Relaxed surfaces of CsNaGe2O5 (P21/c)

Miller indices refer to the conventional cell with roughly a = 8.8 Å, b = 5.1 Å, c = 14.1 Å, beta = 89.0°. A slab's termination, or an adsorbate's site, needn't be the most stable one. Unless it was free, the lattice is the bulk crystal's, which may come from another functional.

A (001) slab (4 Cs, 8 Ge, 4 Na and 20 O atoms), relaxed in r2SCAN:
36
Lattice="4.9866 0 0 0 8.7982 0 0 0 30.9674" pbc="T T F"
Cs 1.163 4.515 9.051
Na 3.897 7.836 9.543
O 1.099 8.553 9.562
O 3.729 5.645 10.102
Ge 1.469 0.431 11.071
O 1.251 2.194 11.16
O 3.206 0.118 11.407
Ge 3.446 5.228 11.736
O 1.717 4.84 11.945
O 4.22 3.772 12.357
Ge 0.95 3.33 12.506
O 0.725 8.507 12.526
O 3.745 6.494 12.947
Ge 3.974 8.252 12.854
O 1.289 2.882 14.102
O 3.624 0.134 14.365
Na 1.351 0.701 14.536
Cs 1.254 5.948 15.128
Cs 3.732 2.85 15.84
Na 3.636 8.097 16.432
O 1.363 8.664 16.603
O 3.698 5.916 16.865
O 1.241 2.304 18.02
Ge 1.013 0.546 18.114
O 4.262 0.291 18.441
Ge 4.036 5.468 18.462
O 0.766 5.027 18.611
O 3.27 3.958 19.022
Ge 1.541 3.571 19.232
O 1.781 8.68 19.561
O 3.736 6.604 19.808
Ge 3.518 8.367 19.897
O 1.258 3.153 20.866
O 3.888 0.245 21.406
Na 1.089 0.962 21.424
Cs 3.824 4.283 21.916

A (001) slab (4 Cs, 8 Ge, 4 Na and 20 O atoms), relaxed in r2SCAN:
36
Lattice="4.9866 0 0 0 8.7982 0 0 0 29.5039" pbc="T T F"
Cs 3.515 2.313 8.624
Na 3.298 7.205 8.812
O 1.518 8.569 8.796
O 3.754 5.155 9.362
Ge 0.999 0.156 10.359
O 1.089 1.925 10.541
O 4.261 8.502 10.583
Ge 4.056 4.874 11.003
O 0.78 4.594 11.384
O 3.274 3.384 11.597
Ge 1.537 3.07 11.846
O 1.758 8.202 11.779
Ge 3.498 7.902 12.083
O 3.649 6.149 12.186
O 1.26 2.595 13.449
O 3.889 8.612 13.571
Na 1.156 0.41 13.813
Cs 1.201 5.692 14.397
Cs 3.785 2.578 15.107
Na 3.83 7.861 15.691
O 1.098 8.457 15.932
O 3.726 5.675 16.055
O 1.337 2.122 17.317
Ge 1.489 0.369 17.42
O 3.229 0.069 17.725
Ge 3.45 5.2 17.658
O 1.713 4.886 17.907
O 4.206 3.677 18.12
Ge 0.93 3.396 18.501
O 0.725 8.567 18.921
O 3.898 6.345 18.963
Ge 3.987 8.115 19.145
O 1.232 3.115 20.142
Na 1.689 1.066 20.692
O 3.469 8.499 20.708
Cs 1.472 5.957 20.88
